Relaxed structures: Fm-3m Cu(100) on P213 PtAl(100)

4 cells of Cu(100) on 1 of PtAl(100), with [01-1] along [010]; the film is strained by −3.5% and −3.5% in the plane and +4.3% along its normal. The learned potential PET-MAD placed the film on the substrate, for up to three pairs of terminations. DFT then relaxed up to 6 Å on each side of the interface, with the rest of the substrate held and the rest of the film rigid, and the same atoms of each slab alone.

The interface (10 Al, 28 Cu and 10 Pt atoms), relaxed in r2SCAN+rVV10:
48
Lattice="4.8691 0 0 0 4.8691 0 0 0 38.4" pbc="T T F"
Al 4.382 1.974 7.503
Pt 1.983 2.855 7.553
Al 2.015 0.453 8.238
Pt 4.454 4.41 8.328
Pt 0.466 1.947 9.925
Al 2.918 2.905 9.864
Pt 2.888 0.461 10.776
Al 0.457 4.391 10.763
Al 4.411 1.976 12.29
Pt 1.972 2.897 12.286
Al 1.965 0.457 13.186
Pt 4.399 4.403 13.184
Pt 0.459 1.96 14.708
Al 2.899 2.898 14.728
Pt 2.921 0.475 15.591
Al 0.477 4.391 15.595
Pt 1.94 2.861 17.142
Al 4.393 1.961 17.291
Al 1.895 0.438 17.921
Pt 4.344 4.403 17.956
Cu 3.075 2.946 19.748
Cu 0.671 2.968 19.763
Cu 0.668 0.567 20.01
Cu 3.116 0.557 20.02
Cu 1.887 1.789 21.749
Cu 4.325 4.161 21.743
Cu 4.324 1.784 21.771
Cu 1.89 4.178 21.763
Cu 0.671 0.54 23.606
Cu 3.11 0.541 23.603
Cu 0.674 2.981 23.626
Cu 3.107 2.98 23.624
Cu 1.891 1.761 25.466
Cu 4.326 1.761 25.466
Cu 1.891 4.195 25.466
Cu 4.326 4.195 25.466
Cu 0.675 0.544 27.302
Cu 3.109 0.544 27.302
Cu 0.675 2.978 27.302
Cu 3.109 2.978 27.302
Cu 1.891 1.759 29.148
Cu 4.325 1.759 29.148
Cu 1.891 4.193 29.148
Cu 4.325 4.193 29.148
Cu 0.675 0.541 30.951
Cu 3.109 0.541 30.951
Cu 0.675 2.976 30.951
Cu 3.109 2.976 30.951

The slab of P213 PtAl(100) alone (10 Al and 10 Pt atoms), relaxed in r2SCAN+rVV10:
20
Lattice="4.8691 0 0 0 4.8691 0 0 0 24" pbc="T T F"
Al 4.382 1.974 6.762
Pt 1.983 2.855 6.812
Al 2.015 0.453 7.497
Pt 4.454 4.41 7.588
Al 2.918 2.905 9.123
Pt 0.466 1.947 9.184
Pt 2.888 0.461 10.035
Al 0.457 4.391 10.022
Al 4.411 1.976 11.55
Pt 1.972 2.897 11.546
Al 1.968 0.463 12.44
Pt 4.41 4.404 12.444
Pt 0.444 1.96 13.983
Al 2.892 2.903 13.985
Pt 2.883 0.482 14.828
Al 0.472 4.387 14.868
Pt 2.004 2.871 16.402
Al 4.437 1.99 16.515
Al 1.907 0.438 17.215
Pt 4.401 4.435 17.175

The strained slab of Fm-3m Cu(100) alone (28 Cu atoms), relaxed in r2SCAN+rVV10:
28
Lattice="4.8691 0 0 0 4.8691 0 0 0 24" pbc="T T F"
Cu 0.69 0.53 6.513
Cu 3.124 0.529 6.514
Cu 0.692 2.964 6.513
Cu 3.126 2.963 6.513
Cu 1.906 1.747 8.319
Cu 4.341 1.745 8.322
Cu 1.907 4.181 8.318
Cu 4.342 4.181 8.319
Cu 0.69 0.529 10.166
Cu 3.126 0.531 10.167
Cu 0.686 2.965 10.166
Cu 3.121 2.966 10.165
Cu 1.906 1.749 12.002
Cu 4.341 1.749 12.002
Cu 1.906 4.183 12.002
Cu 4.341 4.183 12.002
Cu 0.69 0.532 13.838
Cu 3.124 0.532 13.838
Cu 0.69 2.966 13.838
Cu 3.124 2.966 13.838
Cu 1.906 1.747 15.684
Cu 4.34 1.747 15.684
Cu 1.906 4.181 15.684
Cu 4.34 4.181 15.684
Cu 0.69 0.53 17.487
Cu 3.124 0.53 17.487
Cu 0.69 2.964 17.487
Cu 3.124 2.964 17.487
